Relaxed crystal structures

Li2NiO2F (C2/m), relaxed in r2SCAN+U:
{"group": "C2/m", "cell": {"a": 5.079, "b": 2.78, "c": 14.041, "beta": 92.17}, "sites": [["Li", "2a", 0, 0, 0], ["Li", "2c", 0, 0, 0.5], ["Li", "4i", 0.338, 0, 0.1633], ["Ni", "4i", 0.3296, 0, 0.6681], ["O", "4i", 0.022, 0, 0.2559], ["O", "4i", 0.3184, 0, 0.4079], ["F", "4i", 0.3286, 0, 0.9183]]}

Li2LaNiO4 (I-42m), relaxed in r2SCAN+U:
{"group": "I-42m", "cell": {"a": 5.272, "c": 6.601}, "sites": [["Ni", "2a", 0, 0, 0], ["La", "2b", 0, 0, 0.5], ["Li", "4d", 0, 0.5, 0.25], ["O", "8i", 0.2058, 0.2058, 0.1584]]}

Li2NiAlO4 (P2/m), relaxed in r2SCAN+U:
{"group": "P2/m", "cell": {"a": 4.995, "b": 2.778, "c": 5.071, "beta": 111.21}, "sites": [["Ni", "1a", 0, 0, 0], ["Al", "1e", 0.5, 0.5, 0], ["Li", "1f", 0, 0.5, 0.5], ["Li", "1g", 0.5, 0, 0.5], ["O", "2m", 0.2766, 0, 0.7712], ["O", "2n", 0.2427, 0.5, 0.2103]]}

LiNiO2 (Pmmn), relaxed in r2SCAN+U:
{"group": "Pmmn", "origin": 2, "cell": {"a": 2.766, "b": 4.237, "c": 5.701}, "sites": [["Ni", "2a", 0.25, 0.25, 0.6305], ["Li", "2a", 0.25, 0.25, 0.1137], ["O", "2b", 0.25, 0.75, 0.1478], ["O", "2b", 0.25, 0.75, 0.5981]]}

LiNiO2 (C2), relaxed in r2SCAN+U:
{"group": "C2", "cell": {"a": 5.018, "b": 8.511, "c": 5.025, "beta": 110.55}, "sites": [["Ni", "2a", 0, 0, 0], ["Ni", "2a", 0, 0.3326, 0], ["Ni", "2a", 0, 0.6706, 0], ["Li", "2b", 0, 0.1685, 0.5], ["Li", "2b", 0, 0.499, 0.5], ["Li", "2b", 0, 0.8403, 0.5], ["O", "4c", 0.2446, 0.9931, 0.7866], ["O", "4c", 0.267, 0.3477, 0.7648], ["O", "4c", 0.2782, 0.665, 0.7758]]}

Li2BaNiO4 (I-42m), relaxed in r2SCAN+U:
{"group": "I-42m", "cell": {"a": 5.374, "c": 7.089}, "sites": [["Ni", "2a", 0, 0, 0], ["Ba", "2b", 0, 0, 0.5], ["Li", "4d", 0, 0.5, 0.25], ["O", "8i", 0.1889, 0.1889, 0.1556]]}

Li2NiIO6 (R3), relaxed in r2SCAN+U:
{"group": "R3", "cell": {"a": 5.012, "c": 14.231}, "sites": [["Ni", "3a", 0, 0, 0.163], ["I", "3a", 0, 0, 0.8381], ["Li", "3a", 0, 0, 0.3671], ["Li", "3a", 0, 0, 0.6305], ["O", "9b", 0.3347, 0.0351, 0.243], ["O", "9b", 0.6867, 0.9793, 0.7594]]}
